Relaxed crystal structures

Ge6SiO8 (F-43m), relaxed in r2SCAN:
{"group": "F-43m", "cell": {"a": 9.88}, "sites": [["Si", "4c", 0.25, 0.25, 0.25], ["Ge", "24f", 0.2314, 0, 0], ["O", "16e", 0.1541, 0.1541, 0.1541], ["O", "16e", 0.8992, 0.8992, 0.8992]]}

HfSn6O8 (R-3), relaxed in r2SCAN:
{"group": "R-3", "cell": {"a": 8.452, "c": 13.905}, "sites": [["Hf", "3a", 0, 0, 0], ["Sn", "18f", 0.2263, 0.2573, 0.2241], ["O", "18f", 0.2321, 0.1405, 0.087], ["O", "6c", 0, 0, 0.2598]]}

Na6WO4(O2)2 (Fd-3m), relaxed in r2SCAN:
{"group": "Fd-3m", "origin": 2, "cell": {"a": 12.675}, "sites": [["W", "8b", 0.375, 0.375, 0.375], ["Na", "48f", 0.3266, 0.125, 0.125], ["O", "32e", 0.2935, 0.2935, 0.2935], ["O", "32e", 0.0344, 0.0344, 0.0344]]}

Na6WO4(O2)2 (P31m), relaxed in r2SCAN:
{"group": "P31m", "cell": {"a": 6.91, "c": 4.907}, "sites": [["W", "1a", 0, 0, 0.122], ["O", "1a", 0, 0, 0.4847], ["O", "3c", 0.2438, 0, 0.0112], ["Na", "3c", 0.3584, 0, 0.5322], ["Na", "3c", 0.5645, 0, 0.007], ["O", "2b", "1/3", "2/3", 0.3683], ["O", "2b", "1/3", "2/3", 0.6827]]}

NiSn6O8 (Fm-3m), relaxed in r2SCAN:
{"group": "Fm-3m", "cell": {"a": 9.68}, "sites": [["Ni", "4a", 0, 0, 0], ["Sn", "24e", 0.2597, 0, 0], ["O", "32f", 0.3661, 0.3661, 0.3661]]}

NaSr6O6(O2) (Cm), relaxed in r2SCAN:
{"group": "Im", "cell": {"a": 3.613, "b": 3.622, "c": 37.848, "beta": 87.01}, "sites": [["Na", "2a", 0.02, 0, 0.008], ["O", "2a", 0.0035, 0, 0.0731], ["Sr", "2a", -0.0342, 0, 0.1422], ["O", "2a", -0.0709, 0, 0.2099], ["Sr", "2a", -0.1091, 0, 0.2796], ["O", "2a", -0.1455, 0, 0.3475], ["Sr", "2a", -0.1882, 0, 0.418], ["O", "2a", 1.2005, 0, 0.4744], ["O", "2a", 0.0237, 0, 0.5073], ["Sr", "2a", 0.002, 0, 0.5743], ["O", "2a", -0.0331, 0, 0.6412], ["Sr", "2a", -0.0715, 0, 0.7108], ["O", "2a", -0.1083, 0, 0.7783], ["Sr", "2a", -0.1467, 0, 0.8478], ["O", "2a", -0.1784, 0, 0.9125]]}

NaSr6O6(O2) (P21/m), relaxed in PBEsol:
{"group": "P2_1/m", "cell": {"a": 3.63, "b": 3.623, "c": 36.652, "beta": 91.33}, "sites": [["Na", "2e", 0.1736, 0.25, 0.0442], ["Sr", "2e", 0.1767, 0.25, 0.1856], ["Sr", "2e", 0.2091, 0.25, 0.3254], ["Sr", "2e", 0.2418, 0.25, 0.4651], ["Sr", "2e", 0.2745, 0.25, 0.6048], ["Sr", "2e", 0.3072, 0.25, 0.7445], ["Sr", "2e", 0.3387, 0.25, 0.8834], ["O", "2e", 0.1578, 0.25, 0.1167], ["O", "2e", 0.1638, 0.25, 0.9777], ["O", "2e", 0.1927, 0.25, 0.2556], ["O", "2e", 0.2255, 0.25, 0.3952], ["O", "2e", 0.2582, 0.25, 0.5349], ["O", "2e", 0.2909, 0.25, 0.6746], ["O", "2e", 0.3236, 0.25, 0.8144], ["O", "2e", 0.4191, 0.25, 0.952]]}

NaSr6O6(O2) (P21/m), relaxed in r2SCAN:
{"group": "P2_1/m", "cell": {"a": 3.65, "b": 3.649, "c": 36.904, "beta": 92.26}, "sites": [["Na", "2e", 0.11, 0.25, 0.044], ["Sr", "2e", 0.1238, 0.25, 0.1851], ["Sr", "2e", 0.1796, 0.25, 0.3251], ["Sr", "2e", 0.2359, 0.25, 0.465], ["Sr", "2e", 0.2923, 0.25, 0.6049], ["Sr", "2e", 0.3485, 0.25, 0.7448], ["Sr", "2e", 0.4028, 0.25, 0.8838], ["O", "2e", 0.0943, 0.25, 0.116], ["O", "2e", 0.2275, 0.25, 0.9776], ["O", "2e", 0.1515, 0.25, 0.2552], ["O", "2e", 0.2077, 0.25, 0.3951], ["O", "2e", 0.2641, 0.25, 0.535], ["O", "2e", 0.3204, 0.25, 0.6749], ["O", "2e", 0.3765, 0.25, 0.8149], ["O", "2e", 0.478, 0.25, 0.9523]]}

NaSr6O6(O2) (P21/c), relaxed in r2SCAN:
{"group": "P2_1/c", "cell": {"a": 36.674, "b": 5.168, "c": 5.169, "beta": 91.18}, "sites": [["Na", "4e", 0.0427, 0.0025, 0.1968], ["O", "4e", 0.0215, 0.0832, 0.7738], ["O", "4e", 0.045, 0.9411, 0.6414], ["O", "4e", 0.1137, 0.0022, 0.1929], ["Sr", "4e", 0.1141, 0.0005, 0.6949], ["Sr", "4e", 0.1836, 0.0001, 0.2041], ["O", "4e", 0.1836, -0.0004, 0.7037], ["O", "4e", 0.254, 0.0001, 0.2141], ["Sr", "4e", 0.254, -0.0001, 0.7141], ["Sr", "4e", 0.3243, 0, 0.2244], ["O", "4e", 0.3242, 0, 0.7244], ["O", "4e", 0.3946, 0, 0.2346], ["Sr", "4e", 0.3946, 0, 0.7346], ["Sr", "4e", 0.4649, 0, 0.2449], ["O", "4e", 0.4648, 0, 0.7449]]}

NaCa6O6(O2) (P21/c), relaxed in r2SCAN+U:
{"group": "P2_1/c", "cell": {"a": 35.161, "b": 4.795, "c": 4.797, "beta": 90.08}, "sites": [["Na", "4e", 0.0493, 0.0024, 0.2346], ["O", "4e", 0.0218, 0.0365, 0.7845], ["O", "4e", 0.0581, 0.986, 0.7163], ["O", "4e", 0.1256, 0.0001, 0.2451], ["Ca", "4e", 0.1258, 0.0001, 0.7464], ["Ca", "4e", 0.1932, 0, 0.2467], ["O", "4e", 0.1932, 0.0001, 0.7468], ["O", "4e", 0.2614, 0, 0.2475], ["Ca", "4e", 0.2614, 0, 0.7475], ["Ca", "4e", 0.3296, 0, 0.2482], ["O", "4e", 0.3296, 0, 0.7482], ["O", "4e", 0.3977, 0, 0.2489], ["Ca", "4e", 0.3977, 0, 0.7489], ["Ca", "4e", 0.4659, 0, 0.2496], ["O", "4e", 0.4659, 0, 0.7496]]}

NaCa6O6(O2) (P4/nmm), relaxed in r2SCAN+U:
{"group": "P4/nmm", "origin": 2, "cell": {"a": 3.386, "c": 35.097}, "sites": [["Na", "2c", 0.25, 0.25, 0.0483], ["O", "2c", 0.25, 0.25, 0.1247], ["Ca", "2c", 0.25, 0.25, 0.1923], ["O", "2c", 0.25, 0.25, 0.2608], ["Ca", "2c", 0.25, 0.25, 0.3291], ["O", "2c", 0.25, 0.25, 0.3975], ["Ca", "2c", 0.25, 0.25, 0.4658], ["O", "2c", 0.25, 0.25, 0.5342], ["Ca", "2c", 0.25, 0.25, 0.6025], ["O", "2c", 0.25, 0.25, 0.6709], ["Ca", "2c", 0.25, 0.25, 0.7393], ["O", "2c", 0.25, 0.25, 0.8077], ["Ca", "2c", 0.25, 0.25, 0.8752], ["O", "2c", 0.25, 0.25, 0.9428], ["O", "2c", 0.25, 0.25, 0.981]]}

KCa6O6(O2) (P4/nmm), relaxed in r2SCAN+U:
{"group": "P4/nmm", "origin": 2, "cell": {"a": 3.441, "c": 35.699}, "sites": [["K", "2c", 0.25, 0.25, 0.0479], ["O", "2c", 0.25, 0.25, 0.1348], ["Ca", "2c", 0.25, 0.25, 0.2], ["O", "2c", 0.25, 0.25, 0.2668], ["Ca", "2c", 0.25, 0.25, 0.3334], ["O", "2c", 0.25, 0.25, 0.4], ["Ca", "2c", 0.25, 0.25, 0.4667], ["O", "2c", 0.25, 0.25, 0.5333], ["Ca", "2c", 0.25, 0.25, 0.6], ["O", "2c", 0.25, 0.25, 0.6667], ["Ca", "2c", 0.25, 0.25, 0.7334], ["O", "2c", 0.25, 0.25, 0.8001], ["Ca", "2c", 0.25, 0.25, 0.8664], ["O", "2c", 0.25, 0.25, 0.9338], ["O", "2c", 0.25, 0.25, 0.9713]]}

KCa6O6(O2) (P21/c), relaxed in r2SCAN+U:
{"group": "P2_1/c", "cell": {"a": 35.774, "b": 4.871, "c": 4.839, "beta": 90.02}, "sites": [["K", "4e", 0.0483, 0.0544, 0.2337], ["Ca", "4e", 0.134, 0.5034, 0.2486], ["Ca", "4e", 0.2003, 0.0012, 0.2492], ["Ca", "4e", 0.2669, 0.5004, 0.2494], ["Ca", "4e", 0.3335, 0.0001, 0.2496], ["Ca", "4e", 0.4001, 0.5, 0.2497], ["Ca", "4e", 0.4667, 0, 0.2499], ["O", "4e", 0.0292, 0.5613, 0.237], ["O", "4e", 0.0666, 0.5624, 0.2343], ["O", "4e", 0.135, 0.0069, 0.249], ["O", "4e", 0.2001, 0.5018, 0.2492], ["O", "4e", 0.267, 0.0005, 0.2494], ["O", "4e", 0.3335, 0.5001, 0.2496], ["O", "4e", 0.4001, 0, 0.2497], ["O", "4e", 0.4667, 0, 0.7499]]}

KCa6O6(O2) (P21/c), relaxed in r2SCAN:
{"group": "P2_1/c", "cell": {"a": 35.774, "b": 4.871, "c": 4.839, "beta": 90.02}, "sites": [["K", "4e", 0.0483, 0.0544, 0.2337], ["Ca", "4e", 0.134, 0.5034, 0.2486], ["Ca", "4e", 0.2003, 0.0012, 0.2492], ["Ca", "4e", 0.2669, 0.5004, 0.2494], ["Ca", "4e", 0.3335, 0.0001, 0.2496], ["Ca", "4e", 0.4001, 0.5, 0.2497], ["Ca", "4e", 0.4667, 0, 0.2499], ["O", "4e", 0.0292, 0.5613, 0.237], ["O", "4e", 0.0666, 0.5624, 0.2343], ["O", "4e", 0.135, 0.0069, 0.249], ["O", "4e", 0.2001, 0.5018, 0.2492], ["O", "4e", 0.267, 0.0005, 0.2494], ["O", "4e", 0.3335, 0.5001, 0.2496], ["O", "4e", 0.4001, 0, 0.2497], ["O", "4e", 0.4667, 0, 0.7499]]}

KCa6O6(O2) (P21/m), relaxed in r2SCAN:
{"group": "P2_1/m", "cell": {"a": 6.808, "b": 3.402, "c": 37.209, "beta": 92.66}, "sites": [["K", "2e", 0.2292, 0.25, 0.4241], ["K", "2e", 0.7414, 0.25, 0.4762], ["Ca", "2e", 0.043, 0.25, 0.6465], ["Ca", "2e", 0.0671, 0.25, 0.7746], ["Ca", "2e", 0.1005, 0.25, 0.9034], ["Ca", "2e", 0.1332, 0.25, 0.0322], ["Ca", "2e", 0.1658, 0.25, 0.1609], ["Ca", "2e", 0.1988, 0.25, 0.2903], ["Ca", "2e", 0.5275, 0.25, 0.6462], ["Ca", "2e", 0.5686, 0.25, 0.7747], ["Ca", "2e", 0.6005, 0.25, 0.9034], ["Ca", "2e", 0.6332, 0.25, 0.0322], ["Ca", "2e", 0.6658, 0.25, 0.161], ["Ca", "2e", 0.6982, 0.25, 0.2891], ["O", "2e", 0.0507, 0.25, 0.71], ["O", "2e", 0.0676, 0.25, 0.5707], ["O", "2e", 0.0839, 0.25, 0.839], ["O", "2e", 0.1168, 0.25, 0.9678], ["O", "2e", 0.1495, 0.25, 0.0966], ["O", "2e", 0.1822, 0.25, 0.2254], ["O", "2e", 0.2147, 0.25, 0.3542], ["O", "2e", 0.4728, 0.25, 0.5712], ["O", "2e", 0.5521, 0.25, 0.7099], ["O", "2e", 0.544, 0.25, 0.5386], ["O", "2e", 0.5844, 0.25, 0.839], ["O", "2e", 0.6168, 0.25, 0.9678], ["O", "2e", 0.6495, 0.25, 0.0966], ["O", "2e", 0.6821, 0.25, 0.2251], ["O", "2e", 0.7144, 0.25, 0.3512], ["O", "2e", 0.9778, 0.25, 0.5382]]}

KCa6O6(O2) (P21/m), relaxed in r2SCAN:
{"group": "P2_1/m", "cell": {"a": 4.761, "b": 4.755, "c": 40.255, "beta": 89.91}, "sites": [["K", "2e", 0.2505, 0.25, 0.0325], ["K", "2e", 0.679, 0.75, 0.0976], ["O", "2e", 0.8674, 0.75, 0.0338], ["O", "2e", 0.5868, 0.75, 0.0321], ["O", "2e", 0.3702, 0.25, 0.1021], ["O", "2e", 0.0953, 0.25, 0.0955], ["O", "2e", -0.0006, 0.25, 0.1741], ["O", "2e", 0.5101, 0.75, 0.1695], ["Ca", "2e", 0.4982, 0.25, 0.1693], ["Ca", "2e", 0.0088, 0.75, 0.1735], ["Ca", "2e", 0.0018, 0.25, 0.2311], ["Ca", "2e", 0.5048, 0.75, 0.2307], ["O", "2e", 0.5013, 0.25, 0.2306], ["O", "2e", 0.0049, 0.75, 0.2308], ["O", "2e", 0.002, 0.25, 0.2911], ["O", "2e", 0.503, 0.75, 0.2904], ["Ca", "2e", 0.5021, 0.25, 0.2906], ["Ca", "2e", 0.0029, 0.75, 0.2908], ["Ca", "2e", 0.0017, 0.25, 0.3505], ["Ca", "2e", 0.5019, 0.75, 0.3505], ["O", "2e", 0.5016, 0.25, 0.3505], ["O", "2e", 0.0019, 0.75, 0.3505], ["O", "2e", 0.001, 0.25, 0.4104], ["O", "2e", 0.5011, 0.75, 0.4103], ["Ca", "2e", 0.501, 0.25, 0.4103], ["Ca", "2e", 0.0011, 0.75, 0.4103], ["Ca", "2e", 0.0003, 0.25, 0.4701], ["Ca", "2e", 0.5004, 0.75, 0.4701], ["O", "2e", 0.5003, 0.25, 0.4701], ["O", "2e", 0.0004, 0.75, 0.4701]]}

KCa6O6(O2) (P-1), relaxed in r2SCAN:
{"group": "P-1", "cell": {"a": 4.767, "b": 4.763, "c": 39.715, "alpha": 91.67, "beta": 88.12, "gamma": 89.77}, "sites": [["K", "2i", 0.235, 0.25, 0.0345], ["K", "2i", 0.6973, 0.74, 0.097], ["O", "2i", 0.8762, 0.7684, 0.0322], ["O", "2i", 0.5972, 0.7455, 0.031], ["O", "2i", 0.4083, 0.2459, 0.1001], ["O", "2i", 0.2009, 0.435, 0.1008], ["O", "2i", 0.0826, 0.1609, 0.1692], ["O", "2i", 0.5979, 0.675, 0.166], ["Ca", "2i", 0.5859, 0.175, 0.1671], ["Ca", "2i", 0.0975, 0.6627, 0.1671], ["Ca", "2i", 0.073, 0.1815, 0.2274], ["Ca", "2i", 0.5766, 0.6851, 0.227], ["O", "2i", 0.5725, 0.1855, 0.227], ["O", "2i", 0.077, 0.6809, 0.2269], ["O", "2i", 0.0574, 0.1976, 0.2881], ["O", "2i", 0.5588, 0.6987, 0.2877], ["Ca", "2i", 0.5576, 0.1987, 0.2878], ["Ca", "2i", 0.0586, 0.6976, 0.2878], ["Ca", "2i", 0.0414, 0.2128, 0.3485], ["Ca", "2i", 0.5417, 0.7131, 0.3484], ["O", "2i", 0.5413, 0.2131, 0.3484], ["O", "2i", 0.0417, 0.7128, 0.3484], ["O", "2i", 0.0248, 0.2277, 0.4091], ["O", "2i", 0.525, 0.7278, 0.409], ["Ca", "2i", 0.5249, 0.2278, 0.4091], ["Ca", "2i", 0.025, 0.7277, 0.4091], ["Ca", "2i", 0.0083, 0.2426, 0.4697], ["Ca", "2i", 0.5083, 0.7426, 0.4697], ["O", "2i", 0.5083, 0.2426, 0.4697], ["O", "2i", 0.0083, 0.7426, 0.4697]]}
